Relaxed structures from a DFT study of these cases:
- MoO2Cl2 adsorbed on a full inhibitor layer of bis(dimethylamino)dimethylsilane (bound by SiMe2(NMe2)2 → SiC4H12N* + C2H6N*; 1.1 per nm²), less one molecule per cell, on bare TiN(100)
- the reaction MoO2Cl2 → MoO2Cl* + Cl* at a full inhibitor layer of bis(dimethylamino)dimethylsilane (bound by SiMe2(NMe2)2 → SiC4H12N* + C2H6N*; 1.1 per nm²), less one molecule per cell, on bare TiN(100)
- the reaction MoO2Cl2 → MoO2Cl* + Cl* at a full inhibitor layer of bis(dimethylamino)dimethylsilane (bound by SiMe2(NMe2)2 → SiC4H12N* + C2H6N*; 1.1 per nm²) on bare TiN(100)
- MoO2Cl2 adsorbed on a full inhibitor layer of bis(dimethylamino)dimethylsilane (bound by SiMe2(NMe2)2 → SiC4H12N* + C2H6N*; 1.1 per nm²) on bare TiN(100)

They can include metastable forms and reference structures, such as a clean host or a free molecule. Learned potentials proposed many of the starting structures, and made any amorphous part.

A slab (C6Cl2H18MoN82O2SiTi80), relaxed in r2SCAN+rVV10 with the first 80 atoms held:
192
Lattice="13.3585 0 0 0 13.3585 0 0 0 22.5" pbc="T T F"
N 0 0 6
N 6.679 0 6
Ti 4.676 0.668 6
Ti 11.355 0.668 6
N 2.672 1.336 6
N 9.351 1.336 6
Ti 0.668 2.004 6
Ti 7.347 2.004 6
N 5.343 2.672 6
N 12.023 2.672 6
Ti 3.34 3.34 6
Ti 10.019 3.34 6
N 1.336 4.008 6
N 8.015 4.008 6
Ti 6.011 4.676 6
Ti 12.691 4.676 6
N 4.008 5.343 6
N 10.687 5.343 6
Ti 2.004 6.011 6
Ti 8.683 6.011 6
N 0 6.679 6
N 6.679 6.679 6
Ti 4.676 7.347 6
Ti 11.355 7.347 6
N 2.672 8.015 6
N 9.351 8.015 6
Ti 0.668 8.683 6
Ti 7.347 8.683 6
N 5.343 9.351 6
N 12.023 9.351 6
Ti 3.34 10.019 6
Ti 10.019 10.019 6
N 1.336 10.687 6
N 8.015 10.687 6
Ti 6.011 11.355 6
Ti 12.691 11.355 6
N 4.008 12.023 6
N 10.687 12.023 6
Ti 2.004 12.691 6
Ti 8.683 12.691 6
Ti 0 0 8.112
Ti 6.679 0 8.112
N 4.676 0.668 8.112
N 11.355 0.668 8.112
Ti 2.672 1.336 8.112
Ti 9.351 1.336 8.112
N 0.668 2.004 8.112
N 7.347 2.004 8.112
Ti 5.343 2.672 8.112
Ti 12.023 2.672 8.112
N 3.34 3.34 8.112
N 10.019 3.34 8.112
Ti 1.336 4.008 8.112
Ti 8.015 4.008 8.112
N 6.011 4.676 8.112
N 12.691 4.676 8.112
Ti 4.008 5.343 8.112
Ti 10.687 5.343 8.112
N 2.004 6.011 8.112
N 8.683 6.011 8.112
Ti 0 6.679 8.112
Ti 6.679 6.679 8.112
N 4.676 7.347 8.112
N 11.355 7.347 8.112
Ti 2.672 8.015 8.112
Ti 9.351 8.015 8.112
N 0.668 8.683 8.112
N 7.347 8.683 8.112
Ti 5.343 9.351 8.112
Ti 12.023 9.351 8.112
N 3.34 10.019 8.112
N 10.019 10.019 8.112
Ti 1.336 10.687 8.112
Ti 8.015 10.687 8.112
N 6.011 11.355 8.112
N 12.691 11.355 8.112
Ti 4.008 12.023 8.112
Ti 10.687 12.023 8.112
N 2.004 12.691 8.112
N 8.683 12.691 8.112
Ti 11.375 0.629 10.217
N 2.675 1.332 10.24
N 9.361 1.333 10.24
Ti 0.662 1.992 10.207
Ti 7.331 1.997 10.232
N 5.343 2.67 10.231
N 12.021 2.673 10.238
Ti 3.351 3.342 10.219
Ti 10.021 3.337 10.212
N 1.334 4.008 10.238
N 8.018 4.006 10.234
Ti 6.008 4.666 10.226
Ti 12.694 4.703 10.205
N 10.684 5.341 10.235
N 4.001 5.359 10.236
Ti 1.977 6.028 10.213
Ti 8.682 6.014 10.211
N 6.677 6.679 10.234
Ti 11.381 7.332 10.22
Ti 4.684 7.377 10.208
N 2.67 8.017 10.238
N 9.345 8.017 10.239
Ti 0.666 8.692 10.222
Ti 7.308 8.697 10.213
N 12.021 9.351 10.236
Ti 3.348 10.021 10.237
Ti 10.026 10.032 10.225
N 8.016 10.684 10.235
Ti 6.01 11.34 10.23
N 4.005 12.027 10.244
Ti 1.974 12.675 10.213
Ti 8.671 12.697 10.232
N 6.679 13.351 10.241
Ti 4.693 0.666 10.253
N 0.003 6.685 10.264
N 5.335 9.354 10.257
N 1.344 10.677 10.252
Ti 12.714 11.36 10.294
N 10.688 12.018 10.266
N 0.001 13.357 10.268
Ti 2.597 1.392 12.216
Ti 9.36 1.36 12.225
Ti 12.027 2.681 12.221
Ti 5.364 2.767 12.237
Ti 1.337 4.038 12.224
Ti 8.037 4.013 12.222
Ti 3.989 5.35 12.217
Ti 10.688 5.35 12.231
Ti 6.671 6.664 12.223
Ti 2.67 8.017 12.234
Ti 9.327 8 12.217
Ti 11.988 9.249 12.216
Ti 8.009 10.664 12.224
Ti 3.986 11.933 12.232
N 11.347 0.696 12.336
N 0.679 2.059 12.331
N 12.687 4.669 12.33
N 2.016 6.016 12.344
N 4.665 7.323 12.323
N 11.329 7.327 12.35
N 0.658 8.676 12.299
N 3.346 10.01 12.345
N 10.004 9.98 12.346
N 6.009 11.354 12.343
N 2.044 12.712 12.287
Ti 6.794 13.341 12.313
N 7.353 2.018 12.365
N 10.023 3.343 12.38
N 3.335 3.351 12.379
N 6.012 4.687 12.397
N 8.681 6.009 12.38
N 7.345 8.672 12.361
N 12.652 11.28 12.38
Ti 10.645 12.028 12.356
N 8.694 12.687 12.377
Ti 0.009 0.037 12.495
Ti 0.014 6.651 12.462
Ti 1.306 10.693 12.534
N 4.664 0.682 12.642
Ti 5.358 9.319 12.578
Mo 13.046 11.821 14.349
Si 4.906 0.589 14.371
O 1.215 10.744 14.442
O 0.219 0.175 14.495
N 5.262 9.133 14.526
N 6.598 0.053 14.623
H 3.152 9.131 14.681
H 7.429 1.994 14.847
H 5.281 3.087 14.754
Cl 0.011 6.696 14.809
H 3.772 11.695 14.753
H 7.33 9.14 14.925
H 6.098 11.356 14.851
Cl 10.707 11.759 14.967
H 8.565 0.649 15.077
H 7.82 11.755 15.055
H 2.716 13.056 15.109
C 4.7 2.262 15.189
H 3.653 2.571 15.176
H 3.942 7.601 15.172
C 4.034 8.704 15.167
C 6.794 12.091 15.248
C 3.754 12.716 15.163
C 7.539 0.993 15.256
C 6.395 8.777 15.352
H 6.488 7.681 15.469
H 5.02 2.191 16.234
H 3.996 9.027 16.217
H 4.02 12.601 16.219
H 7.389 1.028 16.342
H 6.67 12.153 16.337
H 6.295 9.191 16.366
